Relaxed point defects in VSiO3 (C2/c)

Each is one defect in a periodic cell, named by the atoms that it adds and removes. Nearby atoms may have rearranged, and its site needn't be the most stable one. Unless it was free, the lattice is the bulk crystal's, which may come from another functional.

One V vacancy (O72Si24V23, net moment 1 μB), relaxed in r2SCAN+U:
119
Lattice="-1.0068 8.9845 4.8705 -9.5748 -8.9845 -0.2343 -1.0068 -17.969 4.8705" pbc="T T T"
O -8.493 -8.263 0.392
O -3.726 -3.651 0.65
Si -6.936 -8.17 0.823
Si -2.139 -3.682 0.988
V -5.058 -5.327 1.101
V -0.253 -0.837 1.215
O -6.369 -6.898 1.579
O -6.36 -3.643 1.592
O -1.559 -2.398 1.714
O -6.62 -9.48 1.837
O -1.585 0.721 1.81
O -1.83 -4.996 1.987
O -8.756 -12.956 2.659
O -8.773 -4.037 2.655
O -3.964 -8.463 2.798
O -3.995 0.527 2.796
O -9.028 -15.554 2.924
O -9.015 -9.754 2.948
O -9.016 -18.805 2.964
O -4.247 -11.053 3.047
O -4.218 -14.315 3.073
O -8.99 -6.705 3.067
O -4.23 -5.313 3.08
O -4.218 -2.066 3.084
Si -7.426 -18.772 3.287
Si -7.415 -9.774 3.274
V -10.297 -8.039 3.318
Si -7.441 -0.769 3.276
V -10.324 -20.448 3.442
V -10.329 -17.12 3.421
Si -2.625 -14.321 3.411
Si -2.643 -5.288 3.419
Si -2.636 3.701 3.403
V -5.54 -15.933 3.535
V -5.535 -12.63 3.525
V -5.546 -6.943 3.537
V -5.554 -3.631 3.546
V -5.54 2.035 3.536
V -0.76 6.543 3.629
Si -8.443 -14.273 3.653
Si -8.462 -5.331 3.661
V -0.755 -2.421 3.656
Si -3.654 -9.785 3.787
Si -3.649 -0.77 3.798
O -6.831 -20.044 4.019
O -2.093 -15.693 4.004
O -6.857 -14.305 3.995
O -6.853 -11.064 4.001
O -6.868 -5.323 3.998
O -6.882 -2.063 4
O -2.065 -9.816 4.11
O -2.057 -6.57 4.148
O -2.041 -0.73 4.123
O -2.031 2.398 4.117
O -7.119 -17.452 4.277
O -7.099 -8.481 4.291
O -7.09 0.53 4.275
O -2.313 -13.027 4.418
O -2.332 -3.972 4.413
O -2.33 4.991 4.44
O -9.205 -22.908 5.057
O -9.253 -13.976 5.085
O -9.269 -5.002 5.1
O -4.463 -18.466 5.231
O -4.438 -9.484 5.235
O -4.454 -0.5 5.238
O -9.546 -8.166 5.306
O -9.525 -20.356 5.405
O -9.512 -17.112 5.385
O -9.53 -11.38 5.366
O -9.543 -2.405 5.354
O -4.715 -15.884 5.493
O -4.717 -12.623 5.482
O -4.72 -6.9 5.501
O -4.73 -3.657 5.517
O -4.748 2.097 5.501
Si -7.922 -17.147 5.714
Si -7.947 -8.18 5.698
V -10.822 -18.806 5.838
Si -3.126 -12.685 5.85
V -10.824 -15.491 5.856
Si -3.142 -3.686 5.854
V -6.049 -19.995 5.989
V -6.021 -14.31 5.971
V -6.033 -11.013 5.965
V -6.049 -5.339 5.972
V -6.055 -2.025 5.96
Si -8.958 -21.673 6.096
Si -8.942 -12.665 6.087
Si -8.959 -3.683 6.085
V -1.268 -0.844 6.108
V -1.267 2.474 6.088
Si -4.149 -17.158 6.247
Si -4.146 -8.177 6.243
Si -4.167 0.82 6.233
O -7.337 -15.87 6.443
O -7.355 -12.634 6.425
O -7.377 -6.903 6.442
O -7.371 -3.655 6.422
O -2.551 -11.368 6.539
O -2.548 -8.159 6.634
O -2.558 -2.407 6.584
O -2.576 0.848 6.561
O -7.637 -18.465 6.711
O -7.655 -9.488 6.706
O -2.828 -5.002 6.841
O -2.88 -13.92 6.889
O -9.754 -12.984 7.505
O -4.993 -8.483 7.649
O -10.056 -18.698 7.824
O -10.058 -15.573 7.828
O -5.23 -11.068 7.936
O -5.238 -14.319 7.968
V -6.544 -12.636 8.408
Si -9.45 -14.273 8.542
V -1.793 -8.045 8.621
Si -4.674 -9.777 8.665
O -7.854 -14.32 8.846
O -3.073 -9.76 8.988
